Relaxed structures from a DFT study of the reaction O-H* + Ti(OiPr)4 → O-Ti(OiPr)3* + iPrOH (first ligand exchange) on hydroxylated monoclinic HfO2(-111), with 2.3 terminal OH and 2.3 bridging OH per nm²

They can include metastable forms and reference structures, such as a clean host or a free molecule. Learned potentials proposed many of the starting structures, and made any amorphous part.

A slab (C12H40Hf36O82Ti), relaxed in r2SCAN+rVV10 with the first 45 atoms held:
171
Lattice="11.8704 0 0 -4.9449 11.0328 0 0 0 30" pbc="T T F"
H 5.751 0.775 6.004
H 0.148 4.439 6
H 6.411 8.122 6.001
O 6.536 0.742 6.556
O 0.933 4.409 6.553
O 7.196 8.091 6.554
H 7.313 2.317 6.789
H 1.708 5.995 6.787
H -3.897 9.674 6.787
O 7.827 3.063 7.194
O 2.221 6.74 7.193
O -3.384 10.418 7.194
O 10.59 0.437 7.717
O 4.985 4.115 7.717
O -0.62 7.793 7.717
O 4.18 0.523 7.891
O -1.425 4.201 7.891
O 4.84 7.878 7.891
O 1.743 1.992 8.309
Hf 9.5 2.307 8.263
O 8.008 5.67 8.308
Hf 3.895 5.984 8.263
O 2.403 9.348 8.307
Hf -1.71 9.662 8.263
Hf 6.26 0.164 8.485
O 8.253 0.694 8.528
Hf 3.756 2.563 8.468
Hf 0.655 3.841 8.484
O 2.648 4.372 8.528
Hf -1.849 6.241 8.467
Hf 6.92 7.519 8.484
O -2.957 8.05 8.527
Hf 4.416 9.918 8.467
Hf 0.508 0.409 8.787
Hf 6.774 4.087 8.787
Hf 1.168 7.764 8.787
O 5.817 2.115 9.188
O 0.213 5.793 9.187
O 6.478 9.47 9.187
O -0.555 2.245 9.378
O 5.71 5.923 9.378
O 0.105 9.6 9.378
O 8.502 3.201 9.729
O 2.897 6.879 9.728
O -2.708 10.556 9.728
O 3.695 2.78 10.443
O -1.895 6.445 10.434
O 4.354 10.117 10.427
O 6.609 0.149 10.789
O 1.026 3.836 10.806
O 7.268 7.493 10.785
O 0.207 0.307 10.936
O 6.468 3.987 10.948
O 0.871 7.643 10.944
Hf 5.471 1.993 11.323
Hf -0.1 5.65 11.294
Hf 6.149 9.326 11.284
Hf -0.266 2.292 11.531
Hf 0.394 9.629 11.527
O 4.218 0.403 11.606
O -1.383 4.098 11.589
Hf 5.991 5.96 11.599
O 4.881 7.767 11.623
O 9.628 1.694 11.673
Hf 8.504 3.506 11.747
O 4.015 5.354 11.693
O -1.582 9.021 11.663
Hf -2.701 10.834 11.744
Hf 2.918 7.162 11.756
Hf 8.359 0.138 11.96
Hf 2.791 3.777 12.036
Hf -2.852 7.468 11.974
O 2.445 9.138 12.349
O 1.771 1.79 12.361
O 8.033 5.486 12.354
O 7.232 1.969 12.499
O -3.993 9.288 12.485
O 1.635 5.628 12.564
O 5.219 10.378 12.818
O 4.531 2.96 12.893
O -1.045 6.648 12.859
O -0.266 2.61 13.561
O 5.954 6.204 13.632
O 0.387 9.883 13.551
O 8.819 3.53 13.906
O -2.421 10.793 13.868
O 8.03 0.03 14.035
O 3.238 7.192 13.977
O -3.16 7.361 14.07
O 2.455 3.678 14.173
Hf 1.464 1.653 14.462
Hf 7.701 5.373 14.49
Hf 2.139 9.055 14.478
O 5.608 1.373 14.818
Hf 7.588 1.941 14.799
Hf 2.019 5.636 14.803
Hf -1.105 6.899 14.809
O 6.251 8.796 14.796
Hf -3.622 9.275 14.796
Hf 5.159 10.63 14.763
O 0.047 5.099 14.914
O 0.247 0.113 14.97
Hf 4.491 3.146 14.979
Hf -1.267 3.489 15.028
O 6.527 3.762 15.016
O 0.921 7.464 15.005
Hf -0.61 10.781 15.012
Hf 4.996 7.249 15.211
O 9.683 1.609 15.414
O -1.534 8.909 15.439
O 3.213 1.505 15.452
O 4.133 5.218 15.549
O -2.327 5.352 15.538
O 3.915 9.152 15.485
O 0.425 2.674 16.105
O 6.813 6.452 16.052
O 1.088 10.06 16.076
H 0.996 3.351 16.506
H 7.313 7.183 16.492
H 1.613 10.813 16.464
O 7.374 1.273 16.728
O 2.036 5.19 16.849
O -3.864 8.77 16.767
O 4.221 3.205 17.146
H 8.21 1.218 17.199
O 4.221 7.11 17.214
H -3.032 8.744 17.247
H 7.953 4.29 17.299
H 4.554 1.213 17.419
H 1.337 5.42 17.464
H 1.944 8.43 17.579
H 4.328 9.102 17.638
H 2.114 1.58 17.663
Ti 4.089 5.121 17.663
C 4.199 2.061 18.021
C 4.018 8.19 18.152
O 5.746 5.101 18.323
C 8.044 4.38 18.379
C 2.784 1.784 18.495
C 2.543 8.309 18.481
H 9.045 4.748 18.617
H 7.291 6.369 18.607
H 6.173 2.37 18.787
H 7.921 3.391 18.823
C 6.995 5.354 18.905
H 2.408 2.649 19.042
H 2.202 7.425 19.019
H 5.935 7.973 19.118
H 2.37 9.185 19.113
H 2.777 0.924 19.169
C 5.171 2.208 19.173
O 3.209 5.116 19.244
H 0.582 5.822 19.373
C 4.879 8.025 19.387
H 0.773 4.069 19.611
H 5.167 1.284 19.757
H 4.888 3.036 19.821
H 4.606 7.121 19.933
H 4.736 8.886 20.044
C 0.937 5.05 20.061
C 2.413 5.249 20.391
C 6.909 5.284 20.425
H 6.639 4.275 20.74
H 6.171 5.983 20.816
H 2.548 6.276 20.764
H 7.881 5.53 20.861
H 0.331 5.118 20.967
H 2.737 3.256 21.177
C 2.891 4.294 21.475
H 3.955 4.444 21.665
H 2.344 4.473 22.402

A slab (C12H40Hf36O82Ti), relaxed in r2SCAN+rVV10 with the first 45 atoms held:
171
Lattice="11.8704 0 0 -4.9449 11.0328 0 0 0 30" pbc="T T F"
H 5.751 0.775 6.004
H 0.148 4.439 6
H 6.411 8.122 6.001
O 6.536 0.742 6.556
O 0.933 4.409 6.553
O 7.196 8.091 6.554
H 7.313 2.317 6.789
H 1.708 5.995 6.787
H -3.897 9.674 6.787
O 7.827 3.063 7.194
O 2.221 6.74 7.193
O -3.384 10.418 7.194
O 10.59 0.437 7.717
O 4.985 4.115 7.717
O -0.62 7.793 7.717
O 4.18 0.523 7.891
O -1.425 4.201 7.891
O 4.84 7.878 7.891
O 1.743 1.992 8.309
Hf 9.5 2.307 8.263
O 8.008 5.67 8.308
Hf 3.895 5.984 8.263
O 2.403 9.348 8.307
Hf -1.71 9.662 8.263
Hf 6.26 0.164 8.485
O 8.253 0.694 8.528
Hf 3.756 2.563 8.468
Hf 0.655 3.841 8.484
O 2.648 4.372 8.528
Hf -1.849 6.241 8.467
Hf 6.92 7.519 8.484
O -2.957 8.05 8.527
Hf 4.416 9.918 8.467
Hf 0.508 0.409 8.787
Hf 6.774 4.087 8.787
Hf 1.168 7.764 8.787
O 5.817 2.115 9.188
O 0.213 5.793 9.187
O 6.478 9.47 9.187
O -0.555 2.245 9.378
O 5.71 5.923 9.378
O 0.105 9.6 9.378
O 8.502 3.201 9.729
O 2.897 6.879 9.728
O -2.708 10.556 9.728
O 3.695 2.781 10.443
O -1.904 6.438 10.431
O 4.356 10.106 10.431
O 6.611 0.143 10.791
O 1.022 3.825 10.803
O 7.264 7.502 10.785
O 0.213 0.305 10.939
O 6.469 3.984 10.945
O 0.867 7.647 10.937
Hf 5.472 1.994 11.32
Hf -0.102 5.649 11.297
Hf 6.151 9.326 11.288
Hf -0.262 2.285 11.537
Hf 0.39 9.628 11.528
O 4.219 0.407 11.605
O -1.378 4.094 11.613
Hf 5.993 5.958 11.594
O 4.884 7.768 11.648
O 9.625 1.685 11.658
Hf 8.508 3.5 11.739
O 4.025 5.351 11.685
O -1.591 9.037 11.658
Hf -2.7 10.848 11.748
Hf 2.913 7.151 11.756
Hf 8.361 0.13 11.961
Hf 2.788 3.783 12.036
Hf -2.852 7.476 11.966
O 8.033 5.481 12.343
O 1.781 1.8 12.378
O 2.439 9.122 12.358
O 7.235 1.963 12.495
O 1.642 5.626 12.525
O -3.989 9.296 12.504
O -1.057 6.698 12.827
O 5.229 10.377 12.83
O 4.544 2.968 12.892
O -0.286 2.52 13.567
O 5.956 6.196 13.632
O 0.38 9.892 13.552
O 8.817 3.522 13.896
O -2.42 10.829 13.89
O 8.022 0.014 14.029
O 3.213 7.152 14.001
O -3.177 7.341 14.07
O 2.478 3.69 14.172
Hf 1.457 1.664 14.499
Hf 7.716 5.349 14.473
Hf 2.117 9.038 14.476
O -0.015 5.068 14.654
O 5.603 1.371 14.802
Hf 7.591 1.927 14.775
Hf -1.124 6.884 14.785
O 6.262 8.778 14.819
Hf -3.612 9.27 14.795
Hf 5.159 10.623 14.776
Hf 1.942 5.611 14.851
O 0.259 0.095 15.024
Hf 4.498 3.146 14.967
Hf -1.265 3.48 15.012
O 6.533 3.753 14.982
O 0.883 7.456 14.991
Hf -0.613 10.792 15.017
Hf 4.98 7.264 15.162
O 9.671 1.587 15.396
O -1.536 8.914 15.41
O 3.224 1.551 15.524
O 3.899 9.136 15.475
O -2.329 5.339 15.556
O 4.129 5.231 15.659
O 0.408 2.72 16.089
O 6.746 6.317 16.084
O 1.081 10.055 16.077
H 1.615 10.815 16.443
H 0.894 3.493 16.484
H 7.254 7.05 16.509
O 7.393 1.24 16.702
O 1.52 5.071 16.741
O -3.807 8.63 16.741
H 8.24 1.163 17.151
O 4.689 3.258 17.167
O 4.492 7.152 17.243
H -2.95 8.591 17.175
H 4.912 1.254 17.423
H 2.092 5.095 17.524
Ti 4.704 5.181 17.606
H 4.872 9.988 17.585
H 8.198 4.214 17.678
H 2.6 9.136 17.675
H 2.494 1.887 17.762
C 4.629 2.111 18.046
H 6.269 8.972 18.01
C 5.253 9.249 18.296
H 7.667 6.577 18.411
H 2.211 7.585 18.414
C 4.327 8.046 18.362
C 2.87 8.453 18.477
C 3.219 1.912 18.573
H 6.645 2.321 18.732
C 8.384 4.573 18.691
H 9.416 4.927 18.749
O 6.097 5.316 18.711
O 3.33 5.137 18.79
C 7.422 5.702 19.024
H 3.167 0.964 19.117
C 5.652 2.205 19.158
H 4.617 7.465 19.248
H 2.949 2.713 19.259
H 5.283 9.733 19.276
H 8.257 3.743 19.389
H 0.818 5.645 19.415
H 2.695 8.958 19.432
H 5.629 1.279 19.738
H 5.441 3.04 19.825
H 1.237 4.044 20.039
C 2.863 5.466 20.097
C 1.386 5.116 20.182
H 2.973 6.549 20.222
C 7.486 6.098 20.49
H 8.495 6.432 20.744
H 6.79 6.911 20.702
H 4.753 4.999 21.019
H 3.556 3.696 21.137
H 7.236 5.245 21.125
C 3.696 4.778 21.163
H 0.994 5.394 21.162
H 3.396 5.139 22.149

A slab (C12H40Hf36O82Ti), relaxed in r2SCAN+rVV10 with the first 45 atoms held:
171
Lattice="11.8704 0 0 -4.9449 11.0328 0 0 0 30" pbc="T T F"
H 5.751 0.775 6.004
H 0.148 4.439 6
H 6.411 8.122 6.001
O 6.536 0.742 6.556
O 0.933 4.409 6.553
O 7.196 8.091 6.554
H 7.313 2.317 6.789
H 1.708 5.995 6.787
H -3.897 9.674 6.787
O 7.827 3.063 7.194
O 2.221 6.74 7.193
O -3.384 10.418 7.194
O 10.59 0.437 7.717
O 4.985 4.115 7.717
O -0.62 7.793 7.717
O 4.18 0.523 7.891
O -1.425 4.201 7.891
O 4.84 7.878 7.891
O 1.743 1.992 8.309
Hf 9.5 2.307 8.263
O 8.008 5.67 8.308
Hf 3.895 5.984 8.263
O 2.403 9.348 8.307
Hf -1.71 9.662 8.263
Hf 6.26 0.164 8.485
O 8.253 0.694 8.528
Hf 3.756 2.563 8.468
Hf 0.655 3.841 8.484
O 2.648 4.372 8.528
Hf -1.849 6.241 8.467
Hf 6.92 7.519 8.484
O -2.957 8.05 8.527
Hf 4.416 9.918 8.467
Hf 0.508 0.409 8.787
Hf 6.774 4.087 8.787
Hf 1.168 7.764 8.787
O 5.817 2.115 9.188
O 0.213 5.793 9.187
O 6.478 9.47 9.187
O -0.555 2.245 9.378
O 5.71 5.923 9.378
O 0.105 9.6 9.378
O 8.502 3.201 9.729
O 2.897 6.879 9.728
O -2.708 10.556 9.728
O 3.694 2.78 10.443
O -1.902 6.441 10.431
O 4.355 10.104 10.43
O 6.609 0.142 10.79
O 1.023 3.825 10.803
O 7.264 7.5 10.784
O 0.214 0.307 10.94
O 6.469 3.984 10.944
O 0.867 7.647 10.937
Hf 5.469 1.994 11.321
Hf -0.101 5.65 11.297
Hf 6.152 9.324 11.287
Hf -0.26 2.287 11.538
Hf 0.39 9.627 11.529
O 4.219 0.407 11.609
O -1.377 4.094 11.611
Hf 5.994 5.957 11.59
O 4.884 7.768 11.65
O 9.626 1.686 11.659
Hf 8.509 3.499 11.738
O 4.025 5.352 11.682
O -1.591 9.036 11.658
Hf 2.912 7.149 11.757
Hf -2.701 10.847 11.75
Hf 8.36 0.13 11.956
Hf 2.788 3.785 12.039
Hf -2.851 7.476 11.968
O 8.039 5.481 12.338
O 1.78 1.801 12.382
O 2.437 9.121 12.358
O 7.235 1.964 12.495
O 1.64 5.625 12.526
O -3.989 9.296 12.501
O -1.056 6.693 12.833
O 5.228 10.381 12.823
O 4.543 2.969 12.892
O -0.283 2.534 13.569
O 5.964 6.189 13.627
O 0.374 9.885 13.555
O 8.82 3.522 13.896
O -2.422 10.826 13.893
O 8.02 0.012 14.023
O 3.21 7.147 14.001
O -3.178 7.343 14.072
O 2.486 3.697 14.179
Hf 1.457 1.663 14.5
Hf 7.726 5.345 14.466
Hf 2.115 9.037 14.477
O -0.008 5.071 14.685
O 5.598 1.369 14.797
Hf 7.588 1.923 14.77
Hf -1.122 6.889 14.79
O 6.259 8.776 14.8
Hf -3.618 9.269 14.805
Hf 5.157 10.623 14.766
Hf 1.945 5.611 14.869
O 0.253 0.099 15.018
Hf 4.5 3.147 14.972
Hf -1.265 3.479 15.02
O 6.536 3.751 14.982
O 0.885 7.456 15.001
Hf -0.616 10.789 15.021
Hf 4.983 7.255 15.146
O 9.668 1.585 15.395
O -1.548 8.913 15.427
O 3.222 1.551 15.519
O -2.326 5.344 15.549
O 3.901 9.135 15.467
O 4.155 5.248 15.671
O 0.409 2.719 16.095
O 6.756 6.298 16.082
O 1.077 10.046 16.08
H 1.613 10.806 16.449
H 0.903 3.483 16.496
H 7.239 7.037 16.526
O 7.384 1.224 16.691
O 1.567 5.064 16.765
O -3.864 8.658 16.753
H 8.23 1.147 17.141
O 4.69 3.256 17.158
H -3.023 8.636 17.22
O 4.601 7.189 17.254
H 4.805 1.243 17.416
H 8.093 3.834 17.362
H 2.172 5.098 17.521
H 5.109 9.149 17.531
Ti 4.831 5.192 17.588
H 2.653 8.977 17.626
H 2.421 1.987 17.724
C 4.561 2.115 18.036
C 4.657 8.341 18.12
H 9.51 4.36 18.3
H 7.995 6.202 18.325
C 8.448 4.11 18.355
C 3.136 1.985 18.544
C 3.251 8.759 18.507
O 6.281 5.153 18.63
H 6.575 2.151 18.748
O 3.494 5.172 18.808
C 7.666 5.309 18.872
H 8.324 3.251 19.016
H 6.581 7.9 18.969
H 3.032 1.045 19.092
H 2.748 7.973 19.07
H 3.285 9.658 19.129
C 5.572 2.139 19.162
H 2.896 2.803 19.22
C 5.567 8.108 19.308
H 1.034 5.867 19.433
H 5.453 1.233 19.761
H 5.432 3.004 19.808
H 5.224 7.28 19.93
H 5.594 9.012 19.921
H 1.312 4.228 20.036
C 3.051 5.508 20.119
C 1.551 5.281 20.195
H 3.249 6.575 20.268
C 7.89 5.514 20.362
H 8.955 5.652 20.563
H 7.352 6.389 20.726
H 7.548 4.636 20.913
H 4.897 4.89 21.045
H 3.61 3.673 21.129
C 3.824 4.742 21.176
H 1.178 5.577 21.178
H 3.544 5.106 22.166

A slab (C12H40Hf36O82Ti), relaxed in r2SCAN+rVV10 with the first 45 atoms held:
171
Lattice="11.8704 0 0 -4.9449 11.0328 0 0 0 30" pbc="T T F"
H 5.751 0.775 6.004
H 0.148 4.439 6
H 6.411 8.122 6.001
O 6.536 0.742 6.556
O 0.933 4.409 6.553
O 7.196 8.091 6.554
H 7.313 2.317 6.789
H 1.708 5.995 6.787
H -3.897 9.674 6.787
O 7.827 3.063 7.194
O 2.221 6.74 7.193
O -3.384 10.418 7.194
O 10.59 0.437 7.717
O 4.985 4.115 7.717
O -0.62 7.793 7.717
O 4.18 0.523 7.891
O -1.425 4.201 7.891
O 4.84 7.878 7.891
O 1.743 1.992 8.309
Hf 9.5 2.307 8.263
O 8.008 5.67 8.308
Hf 3.895 5.984 8.263
O 2.403 9.348 8.307
Hf -1.71 9.662 8.263
Hf 6.26 0.164 8.485
O 8.253 0.694 8.528
Hf 3.756 2.563 8.468
Hf 0.655 3.841 8.484
O 2.648 4.372 8.528
Hf -1.849 6.241 8.467
Hf 6.92 7.519 8.484
O -2.957 8.05 8.527
Hf 4.416 9.918 8.467
Hf 0.508 0.409 8.787
Hf 6.774 4.087 8.787
Hf 1.168 7.764 8.787
O 5.817 2.116 9.188
O 0.213 5.793 9.187
O 6.478 9.47 9.187
O -0.556 2.245 9.378
O 5.71 5.923 9.378
O 0.104 9.6 9.378
O 8.502 3.201 9.728
O 2.897 6.879 9.728
O -2.708 10.556 9.728
O 3.693 2.779 10.444
O -1.903 6.44 10.431
O 4.354 10.103 10.429
O 6.609 0.142 10.79
O 1.023 3.824 10.803
O 7.264 7.5 10.784
O 0.214 0.307 10.939
O 6.469 3.984 10.944
O 0.867 7.646 10.937
Hf 5.469 1.994 11.321
Hf -0.101 5.65 11.297
Hf 6.152 9.324 11.287
Hf -0.261 2.286 11.537
Hf 0.39 9.626 11.529
O 4.219 0.406 11.611
O -1.378 4.094 11.611
Hf 5.993 5.957 11.59
O 9.624 1.686 11.657
Hf 8.509 3.5 11.738
O 4.024 5.351 11.681
O 4.884 7.767 11.652
O -1.59 9.035 11.657
Hf -2.7 10.846 11.75
Hf 2.911 7.149 11.757
Hf 8.36 0.13 11.956
Hf 2.787 3.785 12.039
Hf -2.851 7.476 11.968
O 8.038 5.482 12.339
O 1.78 1.799 12.382
O 2.437 9.121 12.359
O 7.235 1.964 12.495
O 1.64 5.625 12.525
O -3.988 9.295 12.5
O -1.056 6.695 12.833
O 5.228 10.382 12.821
O 4.543 2.97 12.892
O -0.284 2.533 13.569
O 5.96 6.183 13.627
O 0.371 9.879 13.556
O 8.818 3.522 13.896
O -2.422 10.823 13.893
O 8.02 0.011 14.022
O 3.21 7.146 14.002
O -3.178 7.344 14.072
O 2.483 3.695 14.178
Hf 1.456 1.662 14.499
Hf 7.724 5.346 14.467
Hf 2.116 9.036 14.477
O -0.008 5.071 14.682
O 5.598 1.367 14.796
Hf 7.588 1.924 14.769
Hf -1.123 6.889 14.79
O 6.257 8.775 14.79
Hf -3.619 9.269 14.806
Hf 5.156 10.622 14.764
Hf 1.945 5.61 14.87
O 0.252 0.098 15.017
Hf 4.499 3.145 14.97
Hf -1.266 3.479 15.019
O 6.536 3.75 14.986
O 0.885 7.456 15.003
Hf -0.616 10.787 15.021
Hf 4.985 7.254 15.147
O 9.668 1.585 15.394
O -1.553 8.913 15.432
O 3.221 1.548 15.518
O -2.326 5.343 15.549
O 3.904 9.134 15.468
O 4.151 5.239 15.672
O 0.408 2.718 16.094
O 6.759 6.308 16.078
O 1.084 10.05 16.076
H 1.619 10.81 16.445
H 0.901 3.482 16.497
H 7.24 7.051 16.519
O 7.385 1.224 16.691
O 1.56 5.067 16.765
O 7.985 8.662 16.753
H 8.232 1.148 17.138
O 4.679 3.248 17.161
H -3.061 8.637 17.246
O 4.581 7.175 17.251
H 4.803 1.234 17.408
H 8.071 3.848 17.361
H 2.155 5.105 17.529
Ti 4.803 5.181 17.596
H 2.585 8.932 17.625
H 5.023 9.146 17.556
H 2.419 1.968 17.726
C 4.558 2.102 18.034
C 4.594 8.318 18.131
H 9.487 4.382 18.294
H 7.959 6.214 18.327
C 8.427 4.125 18.354
C 3.135 1.964 18.545
C 3.171 8.684 18.507
O 6.255 5.152 18.634
H 6.574 2.142 18.738
O 3.468 5.164 18.819
C 7.639 5.318 18.874
H 8.311 3.265 19.014
H 2.675 7.859 19.018
H 6.522 7.912 18.987
H 3.035 1.022 19.089
C 5.573 2.124 19.156
H 2.893 2.778 19.224
H 3.169 9.553 19.172
C 5.502 8.096 19.323
H 0.997 5.808 19.46
H 5.461 1.213 19.749
H 5.433 2.984 19.808
H 5.175 7.256 19.937
H 5.506 8.997 19.942
H 1.302 4.164 20.034
C 3.021 5.47 20.136
C 1.525 5.217 20.211
H 3.201 6.538 20.303
C 7.864 5.525 20.363
H 8.928 5.671 20.561
H 7.321 6.396 20.728
H 7.53 4.644 20.915
H 4.879 4.868 21.049
H 3.61 3.63 21.121
C 3.809 4.701 21.181
H 1.149 5.491 21.199
H 3.525 5.048 22.177

A slab (C9H32Hf36O81Ti), relaxed in r2SCAN+rVV10 with the first 45 atoms held:
159
Lattice="11.8704 0 0 -4.9449 11.0328 0 0 0 30" pbc="T T F"
H 5.751 0.775 6.004
H 0.148 4.439 6
H 6.411 8.122 6.001
O 6.536 0.742 6.556
O 0.933 4.409 6.553
O 7.196 8.091 6.554
H 7.313 2.317 6.789
H 1.708 5.995 6.787
H -3.897 9.674 6.787
O 7.827 3.063 7.194
O 2.221 6.74 7.193
O -3.384 10.418 7.194
O 10.59 0.437 7.717
O 4.985 4.115 7.717
O -0.62 7.793 7.717
O 4.18 0.523 7.891
O -1.425 4.201 7.891
O 4.84 7.878 7.891
O 1.743 1.992 8.309
Hf 9.5 2.307 8.263
O 8.008 5.67 8.308
Hf 3.895 5.984 8.263
O 2.403 9.348 8.307
Hf -1.71 9.662 8.263
Hf 6.26 0.164 8.485
O 8.253 0.694 8.528
Hf 3.756 2.563 8.468
Hf 0.655 3.841 8.484
O 2.648 4.372 8.528
Hf -1.849 6.241 8.467
Hf 6.92 7.519 8.484
O -2.957 8.05 8.527
Hf 4.416 9.918 8.467
Hf 0.508 0.409 8.787
Hf 6.774 4.087 8.787
Hf 1.168 7.764 8.787
O 5.817 2.115 9.188
O 0.213 5.793 9.187
O 6.478 9.47 9.187
O -0.555 2.245 9.378
O 5.71 5.923 9.378
O 0.105 9.6 9.378
O 8.502 3.201 9.729
O 2.897 6.879 9.728
O -2.708 10.556 9.728
O 3.697 2.762 10.429
O -1.909 6.454 10.44
O 4.365 10.119 10.434
O 6.609 0.143 10.788
O 1.005 3.829 10.786
O 7.286 7.508 10.804
O 0.209 0.292 10.942
O 6.472 3.98 10.936
O 0.863 7.661 10.946
Hf 5.493 1.975 11.288
Hf -0.127 5.666 11.314
Hf 6.157 9.329 11.293
Hf -0.267 2.277 11.534
Hf 6 5.961 11.54
O 4.224 0.414 11.619
O -1.386 4.083 11.604
O 4.886 7.771 11.606
Hf 0.389 9.636 11.592
O 9.627 1.672 11.67
Hf 8.511 3.484 11.747
O 4.021 5.367 11.669
Hf 2.902 7.18 11.747
O -1.587 9.034 11.7
Hf -2.686 10.851 11.752
Hf 8.358 0.115 11.979
Hf 2.754 3.809 11.964
Hf -2.82 7.451 12.023
O 1.775 1.794 12.344
O 8.037 5.463 12.361
O 2.432 9.158 12.353
O 7.225 1.941 12.498
O 1.628 5.64 12.502
O -3.967 9.307 12.535
O 4.556 3.016 12.828
O 5.211 10.345 12.848
O -1.069 6.639 12.882
O -0.274 2.545 13.562
O 5.988 6.23 13.573
O 0.367 9.892 13.623
O 8.797 3.473 13.891
O 3.212 7.2 13.908
O 2.423 3.692 14.046
O -2.386 10.906 13.953
O -3.175 7.324 14.143
O 3.099 11.029 14.079
Hf 1.478 1.702 14.487
Hf 7.738 5.339 14.486
Hf 2.108 9.038 14.498
Hf -3.638 9.316 14.743
O 5.597 1.426 14.786
Hf 7.591 1.925 14.803
Hf 4.498 3.26 14.779
O 0 5.051 14.815
Hf 1.987 5.612 14.792
O 6.268 8.755 14.782
Hf 5.144 10.567 14.806
Hf -1.111 6.827 14.937
O 0.236 0.109 14.974
Hf -1.269 3.43 15.034
O 6.514 3.784 14.999
Hf 4.998 7.155 15.028
O 0.914 7.436 14.991
Hf -0.603 10.91 15.163
O 9.669 1.559 15.432
O 4.07 5.268 15.411
O -1.552 8.926 15.391
O 3.257 1.776 15.525
O 9.495 5.217 15.535
O 3.931 9.014 15.563
O 0.427 2.695 16.101
O 6.686 6.378 16.113
O 1.19 10.078 16.073
H 0.955 3.451 16.476
H 7.209 7.089 16.526
H 1.696 10.81 16.504
O 1.773 4.961 16.726
O 7.335 1.392 16.762
O -3.711 8.862 16.765
O -1.215 7.132 17.144
H 2.607 4.895 17.199
O -1.252 10.64 17.211
H 8.155 1.361 17.262
Ti -2.056 8.859 17.399
H -0.486 5.266 17.504
H 4.716 1.329 17.614
H 2.306 1.765 17.911
H 8.936 5.248 17.941
C -0.947 6.068 18.089
C 4.104 0.609 18.174
H 0.974 6.886 18.572
C 2.88 1.313 18.719
C -2.236 5.57 18.713
H 0.862 10.471 18.779
C 0.08 6.547 19.095
H 2.239 0.603 19.244
O -2.334 8.882 19.179
C 0.044 11.025 19.241
H -2.704 6.359 19.301
H 6.94 9.271 19.257
H 3.176 2.095 19.423
H -2.027 4.726 19.375
H -0.323 7.364 19.697
H 0.361 5.727 19.76
H 5.417 0.784 19.858
H 7.241 7.636 19.858
H -0.526 10.348 19.878
C 7.33 8.698 20.099
C -3.089 9.062 20.359
H -3.033 10.13 20.616
H 6.721 8.905 20.982
H -2.521 7.201 21.312
C -2.473 8.274 21.504
H -1.428 8.553 21.646
H -3.013 8.481 22.431
